Relaxed point defects in Sr2IrO4 (I41/acd)

Each is one defect in a periodic cell, named by the atoms that it adds and removes. Nearby atoms may have rearranged, and its site needn't be the most stable one. Unless it was free, the lattice is the bulk crystal's, which may come from another functional.

One O vacancy (Ir16O63Sr32, net moment 15.2 μB), relaxed in r2SCAN:
111
Lattice="-2.7374 -2.7374 12.9622 -2.7374 8.2123 12.9622 -8.2123 2.7374 -12.9622" pbc="T T T"
Sr -8.217 4.109 -7.769
O -5.481 1.385 -5.322
O -8.233 4.083 -5.311
Sr -8.239 1.358 -5.192
Ir -8.221 4.099 -3.251
O -9.888 5.163 -3.257
O -7.152 5.773 -3.256
Ir -5.491 1.365 -3.243
O -9.295 2.428 -3.238
O -3.833 2.445 -3.211
O -6.553 3.034 -3.238
O -9.298 7.912 -3.224
Sr -2.753 1.346 -1.301
Sr -8.226 1.363 -1.316
Sr -5.459 4.084 -1.299
Sr -8.207 6.849 -1.302
O -5.508 1.351 -1.166
O -8.207 4.115 -1.198
O -2.748 1.354 1.167
O -8.34 1.473 1.159
O -10.846 3.975 1.157
Sr -8.192 4.123 1.24
O -5.493 4.103 1.166
O -8.209 6.83 1.166
O -10.966 9.568 1.165
Sr -10.95 1.365 1.273
Sr -5.528 1.358 1.342
Sr -10.954 6.787 1.335
O -3.852 -0.3 3.229
O -9.431 -0.118 3.234
O -6.656 0.256 3.239
O -1.086 0.284 3.233
Ir -2.743 1.346 3.236
Ir -8.436 1.56 3.237
O -4.403 2.449 3.239
O -7.157 3.023 3.242
Ir -10.762 3.887 3.235
Ir -5.501 4.108 3.238
O -3.816 5.117 3.228
O -9.291 5.16 3.233
O -6.525 5.795 3.241
Ir -8.211 6.82 3.238
O -9.87 7.917 3.234
O -7.202 8.506 3.246
Ir -10.973 9.577 3.235
Sr -5.534 1.363 5.137
Sr -2.681 4.069 5.136
Sr -10.961 6.792 5.133
Sr -8.254 9.651 5.141
Sr -8.195 4.13 5.235
Sr -5.478 6.851 5.193
O -2.752 1.351 5.304
O -8.344 1.476 5.315
O -10.847 3.983 5.313
O -5.49 4.11 5.311
O -8.217 6.829 5.311
O -10.966 9.573 5.303
O -2.749 -1.383 7.638
O -5.512 1.356 7.643
O -2.724 4.102 7.635
O -10.964 6.813 7.641
O -8.203 4.118 7.676
O -5.488 6.834 7.656
Sr -5.507 -1.358 7.784
Sr -8.237 1.388 7.791
Sr -2.761 1.363 7.771
Sr -10.956 4.098 7.785
Sr -5.469 4.108 7.779
Sr -8.237 6.863 7.782
Ir -2.754 -1.386 9.706
O -3.825 0.279 9.7
Ir -5.484 1.359 9.719
O -7.143 2.44 9.736
O -4.394 3.009 9.693
Ir -8.214 4.106 9.731
Ir -2.74 4.093 9.716
O -6.537 5.156 9.738
O -9.287 5.771 9.729
O -3.822 5.757 9.716
Ir -10.96 6.837 9.718
Ir -5.486 6.834 9.722
O -12.632 7.9 9.71
O -7.149 7.911 9.722
O -9.887 8.499 9.69
O -4.429 8.51 9.704
Sr -2.729 1.335 11.641
Sr -5.461 4.076 11.656
Sr -8.226 6.847 11.664
Sr -2.742 6.819 11.656
O -2.763 -1.394 11.769
O -5.454 1.36 11.798
O -8.221 4.1 11.795
O -2.75 4.076 11.791
O -5.483 6.835 11.792
O -10.959 6.861 11.798
O -5.473 4.062 14.138
O -8.261 6.84 14.142
Sr -5.407 1.328 14.295
Sr -8.205 4.105 14.251
Sr -5.475 6.833 14.274
Sr -10.987 6.902 14.299
O -4.231 0.154 16.202
O -3.845 2.924 16.194
Ir -5.488 4.061 16.198
O -7.12 5.196 16.203
O -4.404 5.728 16.205
Ir -8.255 6.829 16.201
Sr -5.487 6.839 18.121
O -5.478 4.054 18.258
O -8.257 6.845 18.262
Sr -5.48 4.084 20.738
